Relaxed structures from a DFT study of Sn on Al's site in Al2O3 (R-3c)

They can include metastable forms and reference structures, such as a clean host or a free molecule. Learned potentials proposed many of the starting structures, and made any amorphous part.

A periodic cell (Al75O114Sn, charge +1), relaxed in r2SCAN:
190
Lattice="4.7594 10.9914 -4.332 7.1392 -9.6175 -4.332 -11.8986 -1.3739 -4.332" pbc="T T T"
O -0.731 -1.487 -11.912
O 1.65 0.113 -11.917
O -0.92 1.374 -11.917
Al -0.003 -0.002 -11.075
Al 0.004 -2.749 -10.585
Al -2.381 1.374 -10.586
Al 2.379 1.374 -10.589
O -4.03 -1.264 -9.752
O 0.729 -1.262 -9.751
O 3.301 0 -9.75
O 0.729 1.262 -9.75
O 5.487 1.262 -9.751
O 3.107 2.859 -9.75
O 0.922 4.121 -9.751
O -1.645 -5.378 -9.743
O -3.834 -4.123 -9.747
O 0.923 -4.122 -9.743
O -1.649 -2.859 -9.749
O 3.109 -2.86 -9.748
O 5.488 -1.263 -9.75
O -1.458 -0.001 -9.75
O -4.03 1.261 -9.745
O -1.652 2.858 -9.748
O -3.836 4.116 -9.743
O -1.652 5.382 -9.743
Al -4.765 -5.488 -8.898
Al 0.004 -5.49 -8.897
Al -2.379 -1.376 -8.912
Al 2.38 -1.377 -8.92
Al 7.139 -1.373 -8.912
Al -4.755 2.746 -8.902
Al -0.003 2.748 -8.92
Al 4.76 2.75 -8.92
Al -2.377 6.862 -8.897
Al -4.76 -8.237 -8.404
Al -2.38 -4.123 -8.421
Al 2.377 -4.122 -8.421
Al -4.746 0.006 -8.421
Al -0.009 -0.003 -8.431
Al 4.765 -0.006 -8.431
Al 9.519 0.001 -8.421
Al -2.379 4.123 -8.421
Al 2.381 4.13 -8.431
Al -4.766 8.239 -8.404
O -0.924 -9.619 -7.585
O -3.107 -8.356 -7.585
O -5.493 -6.758 -7.574
O -0.731 -6.761 -7.585
O -3.303 -5.494 -7.58
O 1.457 -5.495 -7.579
O -5.493 -4.236 -7.58
O -0.73 -4.236 -7.58
O 4.024 -4.229 -7.578
O -3.106 -2.64 -7.583
O 1.646 -2.638 -7.582
O 6.41 -2.634 -7.585
O -5.656 -1.39 -7.586
O -0.923 -1.374 -7.583
O 3.838 -1.379 -7.587
O 8.597 -1.37 -7.583
O -3.107 -0.113 -7.585
O 1.65 -0.118 -7.594
O 6.41 -0.112 -7.583
O -5.473 1.492 -7.575
O -0.734 1.486 -7.587
O 4.035 1.488 -7.594
O 8.792 1.486 -7.58
O 6.219 2.745 -7.582
O -3.296 2.751 -7.578
O 1.452 2.751 -7.594
O -5.485 4.009 -7.576
O -0.728 4.014 -7.582
O 4.033 4.013 -7.587
O 8.789 4.009 -7.579
O -7.864 5.604 -7.58
O -3.108 5.607 -7.579
O 1.65 5.607 -7.583
O -5.681 6.866 -7.574
O -0.924 6.871 -7.58
O -3.111 8.134 -7.585
Al 2.379 1.374 -6.831
Al -7.14 -6.873 -6.736
Al -2.381 -6.867 -6.743
Al 2.377 -6.869 -6.736
Al -4.748 -2.762 -6.739
Al -0.008 -2.752 -6.743
Al 4.763 -2.75 -6.744
Al 9.525 -2.731 -6.739
Al -7.094 1.421 -6.699
Al -2.384 1.371 -6.744
Al 7.146 1.369 -6.743
Al -4.757 5.497 -6.736
Al 0 5.504 -6.743
Al 4.758 5.5 -6.744
Al -2.378 9.616 -6.743
Al 2.377 -9.614 -6.253
Al -4.762 -5.5 -6.253
Al 0 -5.496 -6.254
Al 4.74 -5.484 -6.252
Al -2.392 -1.384 -6.267
Al 2.376 -1.402 -6.278
Al 7.153 -1.38 -6.267
Al -4.74 2.758 -6.252
Al -0.023 2.764 -6.278
Al 4.784 2.759 -6.278
Al 7.137 6.847 -6.252
Al -2.38 6.869 -6.254
Al 2.377 6.884 -6.267
Al -7.108 -1.384 -6.228
Al -9.527 2.78 -6.228
O 3.168 0.088 -5.462
O 0.872 1.333 -5.462
O 3.098 2.699 -5.462
O 3.107 -8.131 -5.411
O 0.921 -6.869 -5.416
O 5.67 -6.867 -5.411
O -1.652 -5.607 -5.418
O 3.102 -5.606 -5.411
O 7.857 -5.6 -5.397
O -8.788 -4.022 -5.411
O -4.032 -4.014 -5.417
O 0.727 -4.011 -5.413
O 5.483 -4.013 -5.411
O -6.215 -2.757 -5.411
O -1.46 -2.749 -5.42
O 3.301 -2.749 -5.412
O -8.79 -1.481 -5.435
O -4.034 -1.489 -5.415
O 0.728 -1.488 -5.416
O 5.507 -1.507 -5.424
O -6.399 0.116 -5.397
O -1.679 0.105 -5.424
O -8.602 1.372 -5.435
O -3.837 1.378 -5.411
O 5.683 1.374 -5.416
O -6.403 2.644 -5.411
O -1.652 2.637 -5.412
O -4.027 4.237 -5.411
O 0.727 4.234 -5.416
O 5.489 4.233 -5.412
O -1.458 5.496 -5.413
O 3.31 5.523 -5.424
O 0.729 6.759 -5.42
O 5.492 6.755 -5.411
O 3.106 8.359 -5.415
O 0.919 9.619 -5.417
Al 4.751 -8.243 -4.565
Al -2.382 -4.122 -4.58
Al 2.376 -4.126 -4.57
Al -0.081 -0.052 -4.588
Al -9.519 0 -4.567
Al -4.751 -0.001 -4.566
Al 4.844 -0.044 -4.588
Al -2.382 4.126 -4.57
Al 2.374 4.217 -4.588
Al 4.754 8.235 -4.566
Al 2.38 -6.872 -4.089
Al -0.002 -2.764 -4.089
Al 4.755 -2.763 -4.089
Al -4.761 -2.748 -4.089
Al -7.133 1.37 -4.072
Al -2.391 1.384 -4.089
Al -0.013 5.504 -4.089
Al 4.774 5.499 -4.089
Sn 2.379 1.374 -4.032
O -0.925 -4.123 -3.253
O -3.114 -2.861 -3.251
O -0.756 -1.278 -3.254
O 4.03 -1.251 -3.257
O -0.719 1.256 -3.257
O 3.827 4.115 -3.257
O 1.651 5.415 -3.254
O 1.65 -5.392 -3.246
O 3.834 -4.126 -3.244
O 1.648 -2.877 -3.243
O -5.487 -1.263 -3.249
O 1.396 -0.124 -3.214
O -3.302 0.005 -3.248
O -5.487 1.265 -3.242
O 4.167 1.271 -3.214
O -3.111 2.863 -3.244
O 1.574 2.974 -3.214
O -0.936 4.132 -3.243
Al -2.399 -1.377 -2.407
Al 2.397 -1.438 -2.367
Al -0.064 2.764 -2.367
Al -0.025 -0.023 -1.896
O 0.92 -1.387 -1.065
O -1.66 -0.11 -1.079
O 0.732 1.482 -1.103

A periodic cell (Al75O114Sn, charge -1), relaxed in r2SCAN:
190
Lattice="4.7594 10.9914 -4.332 7.1392 -9.6175 -4.332 -11.8986 -1.3739 -4.332" pbc="T T T"
O -0.735 -1.485 -11.904
O 1.649 0.116 -11.926
O -0.917 1.378 -11.923
Al 0 0.002 -11.075
Al 0.017 -2.743 -10.584
Al -2.375 1.375 -10.588
Al 2.379 1.374 -10.603
O 3.104 -2.857 -9.755
O -4.007 -1.259 -9.763
O 0.736 -1.259 -9.753
O 5.483 -1.257 -9.756
O -1.451 0.001 -9.756
O 3.3 0.002 -9.761
O 0.731 1.262 -9.761
O 5.481 1.267 -9.753
O -1.648 2.861 -9.755
O 3.107 2.857 -9.761
O 0.921 4.113 -9.753
O -1.646 -5.368 -9.741
O -3.835 -4.103 -9.73
O 0.924 -4.124 -9.743
O -1.637 -2.851 -9.749
O -4.014 1.267 -9.747
O -3.834 4.113 -9.745
O -1.654 5.383 -9.743
Al -4.77 -5.475 -8.889
Al 0.004 -5.497 -8.903
Al -2.369 -1.369 -8.906
Al 2.383 -1.368 -8.907
Al 7.129 -1.367 -8.906
Al -4.749 2.74 -8.902
Al 0.002 2.741 -8.907
Al 4.752 2.748 -8.907
Al -2.383 6.866 -8.903
Al -4.755 -8.23 -8.419
Al -2.371 -4.128 -8.423
Al 2.373 -4.117 -8.423
Al -4.753 -0.016 -8.414
Al 0.012 0.004 -8.42
Al 4.749 0.008 -8.42
Al 9.519 0.01 -8.423
Al -2.373 4.125 -8.423
Al 2.377 4.109 -8.42
Al -4.774 8.24 -8.419
O -0.926 -9.621 -7.594
O -3.104 -8.356 -7.594
O -5.496 -6.763 -7.565
O -0.728 -6.765 -7.591
O -3.299 -5.492 -7.572
O 1.458 -5.498 -7.584
O -5.492 -4.253 -7.574
O -0.722 -4.241 -7.586
O 4.005 -4.22 -7.575
O -3.073 -2.651 -7.576
O 1.647 -2.642 -7.589
O 6.408 -2.626 -7.584
O -5.555 -1.471 -7.607
O -0.915 -1.373 -7.589
O 3.844 -1.394 -7.614
O 8.591 -1.336 -7.576
O -7.412 -0.118 -7.573
O -3.099 -0.116 -7.584
O 1.66 -0.117 -7.594
O 6.405 -0.106 -7.589
O -5.421 1.515 -7.571
O -0.75 1.489 -7.614
O 4.029 1.496 -7.594
O 8.792 1.495 -7.586
O 1.448 2.742 -7.594
O 6.223 2.747 -7.589
O -3.278 2.762 -7.575
O -5.483 4.016 -7.579
O -0.732 4.016 -7.589
O 4.044 4.026 -7.614
O 8.791 4.012 -7.584
O -7.85 5.614 -7.574
O -3.112 5.608 -7.584
O 1.648 5.6 -7.589
O -5.675 6.866 -7.565
O -0.933 6.867 -7.586
O -3.116 8.134 -7.591
Al -7.14 -6.874 -6.738
Al -2.378 -6.872 -6.743
Al 2.376 -6.867 -6.738
Al -4.714 -2.79 -6.74
Al -0.001 -2.755 -6.741
Al 4.759 -2.741 -6.745
Al 9.532 -2.687 -6.74
Al -7.068 1.416 -6.723
Al -2.374 1.37 -6.745
Al 2.379 1.374 -6.666
Al 7.145 1.377 -6.741
Al -4.756 5.497 -6.738
Al -0.007 5.499 -6.741
Al 4.753 5.492 -6.745
Al -2.383 9.617 -6.743
Al 2.366 -9.606 -6.252
Al -4.764 -5.514 -6.252
Al -0.002 -5.501 -6.256
Al 4.733 -5.473 -6.257
Al -7.059 -1.375 -6.262
Al -2.378 -1.384 -6.258
Al 2.38 -1.379 -6.269
Al 7.146 -1.367 -6.258
Al -0.005 2.749 -6.269
Al -9.559 2.818 -6.262
Al -4.727 2.759 -6.257
Al 4.762 2.751 -6.269
Al 7.131 6.835 -6.257
Al -2.384 6.873 -6.256
Al 2.37 6.873 -6.258
O -8.781 -1.491 -5.451
O 3.188 0.064 -5.503
O 0.84 1.328 -5.503
O -8.597 1.384 -5.451
O 3.109 2.729 -5.502
O 3.109 -8.129 -5.411
O 0.921 -6.874 -5.423
O 5.663 -6.857 -5.416
O -1.654 -5.614 -5.424
O 3.099 -5.607 -5.413
O 7.845 -5.577 -5.358
O -8.793 -4.032 -5.416
O -4.031 -4.027 -5.417
O 0.724 -4.028 -5.415
O 5.479 -4.005 -5.409
O -6.206 -2.761 -5.409
O -1.467 -2.771 -5.431
O 3.294 -2.754 -5.413
O -4.016 -1.498 -5.398
O 0.708 -1.52 -5.447
O 5.501 -1.5 -5.425
O -6.373 0.115 -5.358
O -1.671 0.107 -5.425
O -3.828 1.379 -5.409
O 5.721 1.373 -5.447
O -6.39 2.645 -5.416
O -1.653 2.645 -5.413
O -4.026 4.241 -5.413
O 5.496 4.229 -5.413
O 0.709 4.268 -5.447
O -1.471 5.508 -5.415
O 3.307 5.514 -5.425
O 5.487 6.747 -5.409
O 0.713 6.777 -5.431
O 3.09 8.347 -5.398
O 0.907 9.625 -5.417
Al 4.758 -8.239 -4.571
Al -2.382 -4.134 -4.574
Al 2.367 -4.128 -4.57
Al -9.519 0 -4.608
Al -4.737 -0.002 -4.557
Al -0.028 -0.035 -4.606
Al 4.803 -0.006 -4.606
Al -2.38 4.135 -4.57
Al 2.363 4.162 -4.606
Al 4.746 8.225 -4.557
Al 2.378 -6.878 -4.091
Al -4.769 -2.753 -4.091
Al -0.018 -2.746 -4.082
Al 4.752 -2.748 -4.092
Al -7.13 1.363 -4.087
Al -2.377 1.379 -4.092
Al 0.01 5.51 -4.082
Al 4.762 5.49 -4.092
Sn 2.379 1.374 -3.673
O -0.931 -4.129 -3.252
O -0.876 -1.324 -3.275
O 4.033 -1.259 -3.254
O -0.728 1.258 -3.254
O 3.832 4.122 -3.254
O 1.671 5.542 -3.275
O 1.651 -5.412 -3.243
O 3.839 -4.13 -3.247
O -3.139 -2.883 -3.244
O 1.642 -2.933 -3.239
O -5.487 -1.268 -3.24
O 1.223 -0.393 -3.241
O -3.318 0.012 -3.242
O -5.489 1.27 -3.233
O -3.117 2.862 -3.247
O 1.427 3.258 -3.241
O -0.982 4.166 -3.239
Al 2.38 -1.457 -2.391
Al -2.44 -1.393 -2.408
Al -0.073 2.789 -2.391
Al -0.042 -0.069 -1.93
O -1.669 -0.115 -1.077
O 0.719 1.48 -1.119
O 0.906 -1.408 -1.026
